Crystal record: YScB4 (P6/mmm)

YScB4 was modelled from YZrB4 (P6/mmm; itself a constructed crystal) by replacing Zr by Sc.

How was it computed?
r2SCAN: meta-GGA DFT (our DFT code), gave the structure
HSE06: hybrid DFT (our DFT code), relaxed for itself

Computing times, on virtual CPUs of a shared AMD EPYC server
Method | k-points | One run
r2SCAN (our DFT code) | 14×14×5 | 24 s on 1 CPU
OFR2 (VASP) | 14×14×5 | not given
HSE06 (our DFT code) | 11×11×4 | 34 s on 2 CPUs
HSE12 (our DFT code) | 11×11×4 | 40 s on 2 CPUs
One run is the wall time to compute the 6-atom cell from scratch, at fixed geometry with those k-points, plus any analysis of its bands, orbitals and charges, which differs between methods.

The plasma energy is the unscreened one, from the bands' slopes on the Fermi surface, which was sampled on a fine grid of its own, and not on the k-mesh. It is not the plasmon's energy, which is shifted by transitions between bands. Among metals that have been measured, Drude fits to optical data mostly come within 10% of such values for simple and noble metals. They are up to about 40% lower for transition metals and their compounds, and lower still for strongly correlated ones. The mean over directions is a root mean square. The resistivity is only the part that phonons cause in a perfect, ordered crystal, by the Boltzmann equation with harmonic phonons and no thermal expansion. In tests, half of 74 compounds measured 1.1 to 2 times r2SCAN's value, or 1.2 to 2.1 times PBEsol's, in part from their defects. A quarter measured more, carbides often several times as much, and a few about a third less than was computed. The mean over directions is the inverse of the mean conductivity, and is near a polycrystal's value. HSE06 tends to make a metal's bands too wide and its moments too large, so a GGA is often nearer to measurement.

Where are the atoms?
The crystal is hexagonal (P6/mmm). Its primitive cell in POSCAR format:
YScB4
1.0
3.2153 0 0
-1.6077 2.7845 0
0 0 7.4091
B Y Sc
4 1 1
Direct
0.3333 0.6667 0.2655
0.6667 0.3333 0.7345
0.6667 0.3333 0.2655
0.3333 0.6667 0.7345
0 0 0
0 0 0.5

What does the calculation predict?
Formation energy (eV/atom): r2SCAN gives −0.766, HSE06 gives −0.757
Volume per atom (Å³): r2SCAN gives 11.06, HSE06 gives 10.95
Resistivity from phonons at 300 K (mean over directions), in μΩ cm: r2SCAN gives 11.90
Drude plasma energy (mean over directions), in eV: r2SCAN gives 5.30

It has no band gap in r2SCAN, and the states at the Fermi level are mainly Y d, B p and Sc d. It has none in HSE06 or HSE12 either.

What is known of its stability?
At 0 K, r2SCAN finds no imaginary vibration in a supercell of 300 atoms.